Relaxed structures: amorphous La0.7P0.3O1.8 on 4H-SiC

The learned potential PET-MAD made the insulator by melting and quenching. DFT then relaxed each cell, the stacks only partly.

A periodic stack with two interfaces, and hydrogen caps where the channel is cut (C120H24La21O66P9Si120), relaxed in r2SCAN:
360
Lattice="9.2284 5.328 0 -9.2284 5.328 0 0 0 44.7633" pbc="T T T"
Si -0.129 5.393 0.001
Si 1.557 7.998 0.027
Si 6.191 5.34 0.054
Si -1.537 8.001 0.438
C 1.518 4.462 0.482
C 0.033 1.747 0.594
C -3.045 1.788 0.607
C -4.615 4.424 0.612
C -1.578 4.429 0.621
C -6.108 7.096 0.559
C -3.08 7.103 0.633
C 3.103 7.122 0.616
C 4.633 4.467 0.666
C 0.012 7.124 0.7
C -1.52 9.773 0.698
C 1.535 9.755 0.658
Si -3.076 1.785 2.49
Si 0.011 1.77 2.483
Si -7.686 4.441 2.518
Si -4.613 4.428 2.489
Si -1.55 4.428 2.498
Si 1.53 4.439 2.455
Si 4.611 4.448 2.524
Si -6.147 7.102 2.476
Si 3.089 7.112 2.497
Si 7.697 4.449 2.579
Si -3.087 7.096 2.554
Si 0.011 7.104 2.581
C -1.538 0.888 3.142
C 1.538 0.888 3.142
C -6.152 3.552 3.142
C -3.076 3.552 3.142
C 0 3.552 3.142
C 3.076 3.552 3.142
C 6.152 3.552 3.142
C -4.614 6.216 3.142
C -1.538 6.216 3.142
C 1.538 6.216 3.142
C 4.614 6.216 3.142
C 0 8.88 3.142
Si -1.538 0.888 5.036
Si 1.538 0.888 5.036
Si -6.152 3.552 5.036
Si -3.076 3.552 5.036
Si 0 3.552 5.036
Si 3.076 3.552 5.036
Si 6.152 3.552 5.036
Si -4.614 6.216 5.036
Si -1.538 6.216 5.036
Si 1.538 6.216 5.036
Si 4.614 6.216 5.036
Si 0 8.88 5.036
C -3.076 1.776 5.666
C 0 1.776 5.666
C 3.076 1.776 5.666
C -7.69 4.44 5.666
C -4.614 4.44 5.666
C -1.538 4.44 5.666
C 1.538 4.44 5.666
C 4.614 4.44 5.666
C 7.69 4.44 5.666
C -3.076 7.104 5.666
C 0 7.104 5.666
C 3.076 7.104 5.666
Si -3.076 1.776 7.554
Si 0 1.776 7.554
Si 3.076 1.776 7.554
Si -7.69 4.44 7.554
Si -4.614 4.44 7.554
Si -1.538 4.44 7.554
Si 1.538 4.44 7.554
Si 4.614 4.44 7.554
Si 7.69 4.44 7.554
Si -3.076 7.104 7.554
Si 0 7.104 7.554
Si 3.076 7.104 7.554
C 0 0 8.178
C -4.614 2.664 8.178
C -1.538 2.664 8.178
C 1.538 2.664 8.178
C 4.614 2.664 8.178
C -6.152 5.328 8.178
C -3.076 5.328 8.178
C 0 5.328 8.178
C 3.076 5.328 8.178
C 6.152 5.328 8.178
C -1.538 7.992 8.178
C 1.538 7.992 8.178
Si 0 0 10.071
Si -4.614 2.664 10.071
Si -1.538 2.664 10.071
Si 1.538 2.664 10.071
Si 4.614 2.664 10.071
Si -6.152 5.328 10.071
Si -3.076 5.328 10.071
Si 0 5.328 10.071
Si 3.076 5.328 10.071
Si 6.152 5.328 10.071
Si -1.538 7.992 10.071
Si 1.538 7.992 10.071
C -3.076 1.776 10.702
C 0 1.776 10.702
C 3.076 1.776 10.702
C -7.69 4.44 10.702
C -4.614 4.44 10.702
C -1.538 4.44 10.702
C 1.538 4.44 10.702
C 4.614 4.44 10.702
C 7.69 4.44 10.702
C -3.076 7.104 10.702
C 0 7.104 10.702
C 3.076 7.104 10.702
H -3.076 1.776 11.772
H 0 1.776 11.772
H 3.076 1.776 11.772
H -7.69 4.44 11.772
H -4.614 4.44 11.772
H -1.538 4.44 11.772
H 1.538 4.44 11.772
H 4.614 4.44 11.772
H 7.69 4.44 11.772
H -3.076 7.104 11.772
H 0 7.104 11.772
H 3.076 7.104 11.772
H -3.076 1.776 15.632
H 0 1.776 15.632
H 3.076 1.776 15.632
H -7.69 4.44 15.632
H -4.614 4.44 15.632
H -1.538 4.44 15.632
H 1.538 4.44 15.632
H 4.614 4.44 15.632
H 7.69 4.44 15.632
H -3.076 7.104 15.632
H 0 7.104 15.632
H 3.076 7.104 15.632
C -3.076 1.776 16.702
C 0 1.776 16.702
C 3.076 1.776 16.702
C -7.69 4.44 16.702
C -4.614 4.44 16.702
C -1.538 4.44 16.702
C 1.538 4.44 16.702
C 4.614 4.44 16.702
C 7.69 4.44 16.702
C -3.076 7.104 16.702
C 0 7.104 16.702
C 3.076 7.104 16.702
Si 0 0 17.333
Si -4.614 2.664 17.333
Si -1.538 2.664 17.333
Si 1.538 2.664 17.333
Si 4.614 2.664 17.333
Si -6.152 5.328 17.333
Si -3.076 5.328 17.333
Si 0 5.328 17.333
Si 3.076 5.328 17.333
Si 6.152 5.328 17.333
Si -1.538 7.992 17.333
Si 1.538 7.992 17.333
C 0 0 19.227
C -4.614 2.664 19.227
C -1.538 2.664 19.227
C 1.538 2.664 19.227
C 4.614 2.664 19.227
C -6.152 5.328 19.227
C -3.076 5.328 19.227
C 0 5.328 19.227
C 3.076 5.328 19.227
C 6.152 5.328 19.227
C -1.538 7.992 19.227
C 1.538 7.992 19.227
Si -3.076 1.776 19.85
Si 0 1.776 19.85
Si 3.076 1.776 19.85
Si -7.69 4.44 19.85
Si -4.614 4.44 19.85
Si -1.538 4.44 19.85
Si 1.538 4.44 19.85
Si 4.614 4.44 19.85
Si 7.69 4.44 19.85
Si -3.076 7.104 19.85
Si 0 7.104 19.85
Si 3.076 7.104 19.85
C -3.076 1.776 21.738
C 0 1.776 21.738
C 3.076 1.776 21.738
C -7.69 4.44 21.738
C -4.614 4.44 21.738
C -1.538 4.44 21.738
C 1.538 4.44 21.738
C 4.614 4.44 21.738
C 7.69 4.44 21.738
C -3.076 7.104 21.738
C 0 7.104 21.738
C 3.076 7.104 21.738
Si -1.538 0.888 22.369
Si 1.538 0.888 22.369
Si -6.152 3.552 22.369
Si -3.076 3.552 22.369
Si 0 3.552 22.369
Si 3.076 3.552 22.369
Si 6.152 3.552 22.369
Si -4.614 6.216 22.369
Si -1.538 6.216 22.369
Si 1.538 6.216 22.369
Si 4.614 6.216 22.369
Si 0 8.88 22.369
C -1.538 0.888 24.262
C 1.538 0.888 24.262
C -6.152 3.552 24.262
C -3.076 3.552 24.262
C 0 3.552 24.262
C 3.076 3.552 24.262
C 6.152 3.552 24.262
C -4.614 6.216 24.262
C -1.538 6.216 24.262
C 1.538 6.216 24.262
C 4.614 6.216 24.262
C 0 8.88 24.262
Si 1.534 4.436 24.845
Si 0.003 1.776 24.905
Si -7.689 4.439 24.93
Si -4.62 4.432 24.919
Si -1.54 4.436 24.884
Si 4.606 4.44 24.862
Si -6.154 7.094 24.919
Si -3.08 7.102 24.859
Si -0.005 7.106 24.893
Si 3.072 7.111 24.907
Si 6.154 7.101 24.89
Si -1.531 9.769 24.866
C 1.525 4.434 26.698
C -3.094 7.109 26.718
C -1.539 9.762 26.735
C 0.001 1.781 26.805
C -4.619 4.418 26.802
C -1.543 4.437 26.759
C 4.579 4.434 26.757
C -0.026 7.101 26.81
C 3.055 7.105 26.806
C 6.155 7.077 26.777
C 1.521 9.767 26.828
C -6.161 7.088 26.887
Si -0.015 5.313 27.316
Si 3.035 5.334 27.318
Si 6.142 5.299 27.275
Si -4.605 7.98 27.349
Si -1.573 7.992 27.317
Si -1.55 2.674 27.435
Si 1.517 2.686 27.378
Si -3.076 5.335 27.387
Si -6.152 5.265 27.539
Si 9.206 5.334 27.458
Si 1.514 7.994 27.498
Si 4.621 7.954 27.462
O -1.578 2.708 29.03
O 4.874 2.814 29.044
O 6.111 4.979 28.97
O 0.253 5.213 28.984
O 2.803 5.18 29.001
O -3.016 5.48 28.97
O -1.823 8.147 29.004
O 1.512 3.028 29.079
O 9.049 5.363 29.074
O 4.717 7.841 29.059
O 1.42 7.97 29.097
O -6.131 5.165 29.159
P 1.51 4.526 29.58
P -3.082 8.837 29.595
La -4.097 4.279 30.453
La -1.95 1.178 30.63
La 1.223 9.593 30.672
O 6.232 3.679 31.066
O 1.478 4.6 31.07
O -1.605 3.496 31.759
O -0.246 0.539 32.005
O 5.459 6.932 32.038
O -5.906 4.698 32.099
O -2.832 5.694 32.062
O 3.256 1.902 32.196
La 0.79 2.61 32.453
O 3.838 5.081 32.647
P -1.959 4.65 32.745
O 0.846 8.332 32.68
P -6.014 5.919 33.02
La 1.598 6.338 33.14
P 4.781 6.183 33.183
O -0.619 5.247 33.257
La -4.027 8.279 33.362
O -7.353 5.908 33.763
O 3.884 7.183 33.943
O -2.691 4.03 33.962
O 5.804 5.468 34.132
O -4.894 5.967 34.064
La -0.046 9.843 34.413
O 0.639 3.094 34.496
O -2.009 7.947 34.849
O 3.897 3.407 35.113
La -4.868 3.904 35.47
O 1.397 6.052 35.555
La -0.961 4.378 35.697
O 1.86 8.519 35.666
O 0.558 0.452 36.15
La 2.012 2.245 36.189
P 2.014 7.163 36.422
P -1.853 7.855 36.401
La 4.822 4.859 36.54
O 3.526 6.937 36.661
O -3.159 4.249 36.836
O -0.889 8.982 36.761
O -1.34 6.482 36.883
O -3.225 8.041 37.067
O -5.921 5.338 37.212
O 0.457 3.747 37.303
O 1.347 7.322 37.795
O 3.388 3.344 37.989
La 1.13 9.877 37.975
La -3.809 5.869 38.32
O 6.157 5.57 38.377
La 0.097 5.386 38.9
O -0.608 0.753 38.995
P 3.3 3.216 39.506
P 7.211 5.724 39.454
O -2.009 5.743 39.842
O 2.393 2.065 39.987
O 4.717 2.891 40.072
O 2.895 4.579 40.116
O 7.305 4.424 40.331
O -4.673 4.607 40.438
O -2.503 1.472 40.489
O 1.137 9.681 40.605
O -0.147 3.66 40.661
O 0.987 6.775 40.708
La 0.204 1.345 41.398
La -2.427 3.944 41.399
La 2.961 8.443 41.429
La 5.119 4.961 41.574
La -0.427 8.253 41.646
La -5.095 6.481 41.78
La 1.31 4.789 42.049
O 1.656 2.523 43.027
O -4.532 2.653 43.027
O -1.328 2.67 43.094
O 4.826 2.898 43.122
O -6.263 5.09 43.121
O 3.327 5.412 43.112
O -3.261 5.457 43.101
O -0.07 10.407 43.13
O 6.405 5.239 43.236
O -0.43 5.705 43.19
O 1.447 7.911 43.179
Si -1.49 2.646 44.702
Si 1.568 2.615 44.67
Si -4.572 2.66 44.66
Si 4.655 2.74 44.742
Si -6.167 5.263 44.744
Si -3.111 5.321 44.715
Si 3.14 5.371 44.743
Si 0.018 10.61 44.731

A periodic stack with two interfaces, and hydrogen caps where the channel is cut (C120H24La21O66P9Si120), relaxed in r2SCAN:
360
Lattice="9.2284 5.328 0 -9.2284 5.328 0 0 0 44.2467" pbc="T T T"
Si -1.49 7.937 0.001
Si -6.153 5.332 0.118
Si -3.082 5.309 0.139
Si 4.602 7.989 0.194
C -0.024 1.75 0.589
C -7.702 4.448 0.584
C -1.555 4.418 0.645
C 1.532 4.413 0.571
C 4.602 4.44 0.6
C -6.127 7.103 0.617
C -3.057 7.085 0.634
C 0.038 7.073 0.621
C 3.062 7.083 0.602
C 6.142 7.093 0.643
C -1.552 9.75 0.562
C -4.629 4.444 0.73
Si -0.007 1.769 2.486
Si 3.081 1.779 2.514
Si -1.535 4.436 2.525
Si 1.54 4.436 2.478
Si 4.609 4.441 2.489
Si 7.688 4.439 2.477
Si -3.07 7.104 2.524
Si 0.012 7.097 2.501
Si 3.066 7.09 2.509
Si 6.155 7.095 2.526
Si 1.529 9.77 2.501
Si -4.617 4.444 2.585
C -1.538 0.888 3.142
C 1.538 0.888 3.142
C -6.152 3.552 3.142
C -3.076 3.552 3.142
C 0 3.552 3.142
C 3.076 3.552 3.142
C 6.152 3.552 3.142
C -4.614 6.216 3.142
C -1.538 6.216 3.142
C 1.538 6.216 3.142
C 4.614 6.216 3.142
C 0 8.88 3.142
Si -1.538 0.888 5.036
Si 1.538 0.888 5.036
Si -6.152 3.552 5.036
Si -3.076 3.552 5.036
Si 0 3.552 5.036
Si 3.076 3.552 5.036
Si 6.152 3.552 5.036
Si -4.614 6.216 5.036
Si -1.538 6.216 5.036
Si 1.538 6.216 5.036
Si 4.614 6.216 5.036
Si 0 8.88 5.036
C -3.076 1.776 5.666
C 0 1.776 5.666
C 3.076 1.776 5.666
C -7.69 4.44 5.666
C -4.614 4.44 5.666
C -1.538 4.44 5.666
C 1.538 4.44 5.666
C 4.614 4.44 5.666
C 7.69 4.44 5.666
C -3.076 7.104 5.666
C 0 7.104 5.666
C 3.076 7.104 5.666
Si -3.076 1.776 7.554
Si 0 1.776 7.554
Si 3.076 1.776 7.554
Si -7.69 4.44 7.554
Si -4.614 4.44 7.554
Si -1.538 4.44 7.554
Si 1.538 4.44 7.554
Si 4.614 4.44 7.554
Si 7.69 4.44 7.554
Si -3.076 7.104 7.554
Si 0 7.104 7.554
Si 3.076 7.104 7.554
C 0 0 8.178
C -4.614 2.664 8.178
C -1.538 2.664 8.178
C 1.538 2.664 8.178
C 4.614 2.664 8.178
C -6.152 5.328 8.178
C -3.076 5.328 8.178
C 0 5.328 8.178
C 3.076 5.328 8.178
C 6.152 5.328 8.178
C -1.538 7.992 8.178
C 1.538 7.992 8.178
Si 0 0 10.071
Si -4.614 2.664 10.071
Si -1.538 2.664 10.071
Si 1.538 2.664 10.071
Si 4.614 2.664 10.071
Si -6.152 5.328 10.071
Si -3.076 5.328 10.071
Si 0 5.328 10.071
Si 3.076 5.328 10.071
Si 6.152 5.328 10.071
Si -1.538 7.992 10.071
Si 1.538 7.992 10.071
C -3.076 1.776 10.702
C 0 1.776 10.702
C 3.076 1.776 10.702
C -7.69 4.44 10.702
C -4.614 4.44 10.702
C -1.538 4.44 10.702
C 1.538 4.44 10.702
C 4.614 4.44 10.702
C 7.69 4.44 10.702
C -3.076 7.104 10.702
C 0 7.104 10.702
C 3.076 7.104 10.702
H -3.076 1.776 11.772
H 0 1.776 11.772
H 3.076 1.776 11.772
H -7.69 4.44 11.772
H -4.614 4.44 11.772
H -1.538 4.44 11.772
H 1.538 4.44 11.772
H 4.614 4.44 11.772
H 7.69 4.44 11.772
H -3.076 7.104 11.772
H 0 7.104 11.772
H 3.076 7.104 11.772
H -3.076 1.776 15.632
H 0 1.776 15.632
H 3.076 1.776 15.632
H -7.69 4.44 15.632
H -4.614 4.44 15.632
H -1.538 4.44 15.632
H 1.538 4.44 15.632
H 4.614 4.44 15.632
H 7.69 4.44 15.632
H -3.076 7.104 15.632
H 0 7.104 15.632
H 3.076 7.104 15.632
C -3.076 1.776 16.702
C 0 1.776 16.702
C 3.076 1.776 16.702
C -7.69 4.44 16.702
C -4.614 4.44 16.702
C -1.538 4.44 16.702
C 1.538 4.44 16.702
C 4.614 4.44 16.702
C 7.69 4.44 16.702
C -3.076 7.104 16.702
C 0 7.104 16.702
C 3.076 7.104 16.702
Si 0 0 17.333
Si -4.614 2.664 17.333
Si -1.538 2.664 17.333
Si 1.538 2.664 17.333
Si 4.614 2.664 17.333
Si -6.152 5.328 17.333
Si -3.076 5.328 17.333
Si 0 5.328 17.333
Si 3.076 5.328 17.333
Si 6.152 5.328 17.333
Si -1.538 7.992 17.333
Si 1.538 7.992 17.333
C 0 0 19.227
C -4.614 2.664 19.227
C -1.538 2.664 19.227
C 1.538 2.664 19.227
C 4.614 2.664 19.227
C -6.152 5.328 19.227
C -3.076 5.328 19.227
C 0 5.328 19.227
C 3.076 5.328 19.227
C 6.152 5.328 19.227
C -1.538 7.992 19.227
C 1.538 7.992 19.227
Si -3.076 1.776 19.85
Si 0 1.776 19.85
Si 3.076 1.776 19.85
Si -7.69 4.44 19.85
Si -4.614 4.44 19.85
Si -1.538 4.44 19.85
Si 1.538 4.44 19.85
Si 4.614 4.44 19.85
Si 7.69 4.44 19.85
Si -3.076 7.104 19.85
Si 0 7.104 19.85
Si 3.076 7.104 19.85
C -3.076 1.776 21.738
C 0 1.776 21.738
C 3.076 1.776 21.738
C -7.69 4.44 21.738
C -4.614 4.44 21.738
C -1.538 4.44 21.738
C 1.538 4.44 21.738
C 4.614 4.44 21.738
C 7.69 4.44 21.738
C -3.076 7.104 21.738
C 0 7.104 21.738
C 3.076 7.104 21.738
Si -1.538 0.888 22.369
Si 1.538 0.888 22.369
Si -6.152 3.552 22.369
Si -3.076 3.552 22.369
Si 0 3.552 22.369
Si 3.076 3.552 22.369
Si 6.152 3.552 22.369
Si -4.614 6.216 22.369
Si -1.538 6.216 22.369
Si 1.538 6.216 22.369
Si 4.614 6.216 22.369
Si 0 8.88 22.369
C -1.538 0.888 24.262
C 1.538 0.888 24.262
C -6.152 3.552 24.262
C -3.076 3.552 24.262
C 0 3.552 24.262
C 3.076 3.552 24.262
C 6.152 3.552 24.262
C -4.614 6.216 24.262
C -1.538 6.216 24.262
C 1.538 6.216 24.262
C 4.614 6.216 24.262
C 0 8.88 24.262
Si 0.015 1.786 24.835
Si 7.677 4.438 24.843
Si -7.678 4.435 24.853
Si -4.615 4.449 24.902
Si -1.541 4.439 24.914
Si 1.54 4.449 24.923
Si 4.609 4.447 24.928
Si -6.141 7.105 24.919
Si -3.084 7.102 24.911
Si -0.001 7.089 24.908
Si 3.075 7.107 24.922
Si 6.152 7.1 24.886
C 0.059 1.789 26.741
C -3.044 1.759 26.756
C -7.679 4.436 26.786
C -1.542 4.422 26.806
C -4.622 4.462 26.773
C 1.533 4.472 26.816
C 4.609 4.47 26.842
C 7.668 4.453 26.764
C -6.138 7.109 26.805
C -3.096 7.125 26.794
C -0.012 7.092 26.785
C 3.085 7.15 26.825
Si 0.001 0 26.971
Si -1.497 2.623 27.381
Si -4.541 2.695 27.388
Si 1.599 2.712 27.438
Si -3.086 5.341 27.405
Si 6.144 5.349 27.439
Si -1.55 7.986 27.393
Si 1.494 7.987 27.442
Si 4.597 2.695 27.496
Si -6.141 5.341 27.487
Si -0.028 5.322 27.51
Si 3.057 5.383 27.481
O -1.26 2.376 28.957
O -4.28 2.728 28.989
O -3.128 5.356 29.031
O -1.585 8.127 28.982
O 1.603 2.731 29.064
O 4.476 2.745 29.126
O -6.243 5.282 29.115
O -0.142 5.346 29.137
O 6.265 5.317 29.101
O 2.99 5.503 29.101
O 1.384 8.079 29.067
La 0.64 0.98 30.304
La 3.274 7.864 30.448
La -2.27 3.678 30.529
La -4.458 6.386 30.648
La -0.468 7.158 30.579
P 6.201 5.339 30.669
La 2.679 4.047 30.848
O 4.828 5.865 31.107
O 7.312 6.294 31.198
O 6.561 3.974 31.264
O 2.571 1.487 31.586
O -4.469 3.893 31.634
O 0.099 3.297 31.651
O -2.201 5.977 31.713
O 1.758 6.272 31.922
O 0.64 9.946 31.882
O 4.07 3.559 32.88
P -0.409 2.993 33.089
O -1.969 3.156 33.07
La 7.988 4.661 33.224
O 2.531 8.241 33.213
P 1.526 7.038 33.277
O 0.04 7.479 33.26
O 0.006 1.565 33.438
La -6.872 5.449 33.401
La -4.197 2.544 33.749
O 5.602 5.361 33.931
La -2.177 5.959 33.998
P 4.968 3.929 34.057
O 0.036 4.079 34.071
O -2.998 8.299 34.103
O -4.541 5.031 34.37
O 1.923 6.229 34.498
O 4.204 3.815 35.387
O 0.142 10.003 35.364
O -6.99 5.911 35.882
O -0.928 6.329 35.946
O -3.649 2.866 35.963
La 0.798 4.935 36.148
O 0.002 1.74 36.267
P -8.464 5.753 36.346
La -4.879 4.705 36.642
O 6.795 4.869 37.334
La -0.717 8.459 37.332
La -2.151 1.808 37.459
O 2.778 8.565 37.481
La 4.695 4.05 37.708
O -8.578 5.153 37.758
O 1.195 6.704 37.935
O 2.094 3.655 37.984
O -2.821 7.609 38.136
O 3.741 6.331 38.167
O -0.425 3.536 38.313
O -3.269 5.13 38.322
P 2.567 7.315 38.324
P 0.955 3.37 38.974
P -3.255 6.452 39.096
O -4.644 6.899 39.585
O -2.653 2.029 39.719
O 1.157 2.008 39.663
O 2.498 7.69 39.838
O -0.342 8.846 39.906
O 4.81 4.49 40.046
O 0.978 4.427 40.118
O -2.175 6.357 40.204
La -8.052 4.999 40.632
O -4.521 4.187 40.667
La -1.625 3.836 40.772
La 4.651 6.655 40.814
La 0.458 6.769 41.069
La -2.449 9.03 41.135
La 3.097 3.186 41.151
P -4.62 4.414 42.126
O 3.07 5.328 42.489
O -0.024 10.562 42.488
O 1.609 2.43 42.615
O -1.7 2.682 42.611
O -5.893 5.19 42.598
O -0.183 5.202 42.593
O 6.055 5.43 42.558
O -1.382 7.783 42.635
O -4.426 8.01 42.602
O 1.582 8.077 42.551
O -3.348 5.125 42.675
O -4.67 2.968 42.756
Si 3.064 5.305 44.137
Si 9.2 5.316 44.129
Si -1.561 2.648 44.217
Si 1.523 2.616 44.213
Si -0.027 5.282 44.211
Si 6.123 5.335 44.19
Si -4.566 7.997 44.226
Si 1.544 7.998 44.183
